Relaxed point defects in Nb3Zr13N16 (P-6m2)

Each is one defect in a periodic cell, named by the atoms that it adds and removes. Nearby atoms may have rearranged, and its site needn't be the most stable one. Unless it was free, the lattice is the bulk crystal's, which may come from another functional.

One N vacancy (N111Nb21Zr91), relaxed in r2SCAN:
223
Lattice="-7.9008 -2.7369 0 6.3206 -5.4738 0 0 0 43.6492" pbc="T T T"
Nb 3.159 -5.472 0.007
Nb -4.742 -2.739 0.007
Nb -1.578 -2.737 0.007
Nb 1.58 -2.737 0.002
Nb -3.213 -5.433 0.071
Nb 0.062 -5.448 0.071
Nb -0.009 -0.066 0.071
N 1.624 -6.397 1.347
N -3.172 -3.606 1.347
N -1.611 -0.944 1.347
N -6.304 -3.693 1.352
N 0.029 -3.613 1.352
N 3.114 -3.642 1.352
Nb 0.055 -7.336 2.659
Nb -4.738 -4.568 2.712
Nb 1.573 -4.561 2.712
Nb 4.68 -4.59 2.659
Nb -1.575 -4.495 2.659
Nb -3.16 -1.825 2.713
Nb 0.004 -1.819 2.712
N -1.58 -6.386 3.883
N 1.589 -6.368 4.017
N -6.331 -3.67 4.014
N -3.18 -3.65 4.017
N 0.023 -3.648 4.014
N 3.147 -3.63 4.014
N -1.569 -0.929 4.017
Zr -1.583 -8.201 5.421
Zr -3.15 -5.476 5.421
Zr -0.007 -5.481 5.421
Zr 3.169 -5.469 5.443
Zr -4.749 -2.732 5.443
Zr -1.58 -2.747 5.443
Zr 1.58 -2.737 5.446
N -1.58 -6.386 6.833
N 1.578 -6.38 6.848
N -3.164 -3.654 6.848
N -1.574 -0.913 6.848
N 0.002 -3.654 6.851
N -6.326 -3.648 6.851
N 3.164 -3.645 6.851
Zr 0 -7.297 8.132
Zr -4.741 -4.559 8.141
Zr -1.581 -4.562 8.132
Zr 1.583 -4.562 8.141
Zr 4.741 -4.562 8.132
Zr -3.16 -1.825 8.138
Zr -0.002 -1.827 8.141
N -3.16 -5.474 9.464
N 0 -5.474 9.464
N 3.162 -5.473 9.467
N -4.742 -2.736 9.467
N -1.58 -2.739 9.467
N 1.58 -2.737 9.467
N 0 0 9.464
Zr -1.58 -6.386 10.896
Zr 1.58 -6.386 10.895
Zr -6.321 -3.649 10.895
Zr -3.16 -3.649 10.895
Zr 0 -3.65 10.895
Zr 3.161 -3.649 10.895
Zr -1.58 -0.912 10.895
N -3.161 -5.473 12.321
N 0.001 -5.474 12.321
N 3.16 -5.474 12.322
N -4.74 -2.737 12.322
N -1.58 -2.736 12.322
N 1.58 -2.737 12.323
N 0 -0.001 12.321
Zr 0 -7.298 13.612
Zr -4.74 -4.561 13.613
Zr -1.58 -4.562 13.612
Zr 1.58 -4.562 13.613
Zr 4.741 -4.561 13.612
Zr -3.16 -1.825 13.613
Zr 0 -1.824 13.613
N -1.58 -6.386 14.926
N 1.58 -6.386 14.925
N -6.321 -3.649 14.925
N -3.16 -3.649 14.925
N 0 -3.649 14.925
N 3.161 -3.649 14.925
N -1.58 -0.912 14.925
Zr -3.16 -5.474 16.359
Zr 0 -5.474 16.359
Zr 3.16 -5.474 16.359
Zr -4.74 -2.737 16.359
Zr -1.58 -2.737 16.359
Zr 1.58 -2.737 16.359
Zr 0 0 16.359
N -1.58 -6.386 17.79
N 1.58 -6.386 17.791
N -6.321 -3.649 17.791
N -3.16 -3.649 17.791
N 0 -3.649 17.791
N 3.161 -3.649 17.791
N -1.58 -0.912 17.791
Zr 0 -7.299 19.086
Zr -4.741 -4.561 19.086
Zr -1.58 -4.561 19.086
Zr 1.58 -4.562 19.086
Zr 4.74 -4.561 19.086
Zr -3.16 -1.825 19.086
Zr 0 -1.825 19.086
N -3.16 -5.474 20.388
N 0 -5.474 20.388
N 3.16 -5.474 20.389
N -4.74 -2.737 20.389
N -1.58 -2.737 20.389
N 1.58 -2.737 20.388
N 0 0 20.388
Zr -1.58 -6.386 21.822
Zr 1.58 -6.386 21.822
Zr -6.32 -3.649 21.822
Zr -3.16 -3.649 21.822
Zr 0 -3.649 21.822
Zr 3.16 -3.649 21.822
Zr -1.58 -0.912 21.822
N -3.16 -5.474 23.256
N 0 -5.474 23.256
N 3.16 -5.474 23.256
N -4.741 -2.737 23.256
N -1.58 -2.737 23.256
N 1.58 -2.737 23.256
N 0 0 23.256
Zr 0 -7.298 24.559
Zr -4.74 -4.562 24.559
Zr -1.58 -4.561 24.559
Zr 1.58 -4.561 24.559
Zr 4.74 -4.561 24.559
Zr -3.16 -1.825 24.559
Zr 0 -1.825 24.559
N -1.58 -6.386 25.854
N 1.58 -6.386 25.854
N -6.321 -3.649 25.854
N -3.16 -3.649 25.854
N 0 -3.649 25.854
N 3.16 -3.649 25.854
N -1.58 -0.912 25.854
Zr -3.16 -5.474 27.284
Zr 0 -5.474 27.284
Zr 3.16 -5.474 27.284
Zr -4.74 -2.737 27.284
Zr -1.58 -2.737 27.284
Zr 1.58 -2.737 27.284
Zr 0 0 27.284
N -1.58 -6.386 28.718
N 1.58 -6.386 28.718
N -6.321 -3.649 28.719
N -3.16 -3.649 28.718
N 0 -3.649 28.719
N 3.16 -3.649 28.719
N -1.58 -0.912 28.718
Zr 0 -7.298 30.032
Zr -4.74 -4.561 30.032
Zr -1.58 -4.562 30.032
Zr 1.58 -4.562 30.032
Zr 4.741 -4.562 30.032
Zr -3.16 -1.825 30.032
Zr 0 -1.825 30.032
N -3.161 -5.474 31.322
N 0 -5.474 31.322
N 3.16 -5.474 31.323
N -4.74 -2.737 31.323
N -1.58 -2.737 31.323
N 1.58 -2.737 31.322
N 0 0 31.322
Zr -1.58 -6.386 32.748
Zr 1.58 -6.386 32.748
Zr -6.321 -3.649 32.748
Zr -3.16 -3.649 32.748
Zr 0 -3.649 32.748
Zr 3.161 -3.649 32.748
Zr -1.58 -0.912 32.748
N -3.16 -5.474 34.178
N 0 -5.474 34.178
N 3.161 -5.473 34.179
N -4.741 -2.736 34.179
N -1.58 -2.738 34.179
N 1.58 -2.737 34.179
N 0 0 34.178
Zr -0.001 -7.297 35.514
Zr -4.74 -4.561 35.507
Zr -1.58 -4.563 35.514
Zr 1.58 -4.562 35.507
Zr 4.742 -4.561 35.514
Zr -3.16 -1.825 35.506
Zr -0.001 -1.824 35.507
N -1.58 -6.386 36.803
N 1.582 -6.384 36.798
N -6.321 -3.652 36.798
N -3.163 -3.649 36.798
N 0.002 -3.649 36.798
N 3.159 -3.647 36.798
N -1.579 -0.915 36.798
Zr -1.579 -8.209 38.205
Zr -3.159 -5.476 38.205
Zr -0.002 -5.474 38.205
Zr 3.16 -5.474 38.203
Zr -4.74 -2.737 38.203
Zr -1.58 -2.737 38.203
Zr 1.58 -2.737 38.206
N 1.571 -6.388 39.647
N -3.154 -3.657 39.647
N -0.005 -3.652 39.647
N 3.165 -3.652 39.647
N -6.321 -3.643 39.647
N -1.577 -0.903 39.647
N -1.58 -6.386 39.678
Nb -3.16 -1.825 40.945
Nb -0.009 -7.298 40.981
Nb -4.73 -4.564 40.951
Nb -1.576 -4.569 40.981
Nb 1.573 -4.57 40.951
Nb 4.745 -4.554 40.981
Nb -0.003 -1.814 40.951
N 1.6 -6.411 42.308
N -6.293 -3.651 42.304
N 3.145 -3.672 42.304
N -3.148 -3.619 42.308
N -0.012 -3.624 42.304
N -1.612 -0.917 42.308
N -1.58 -6.386 42.432
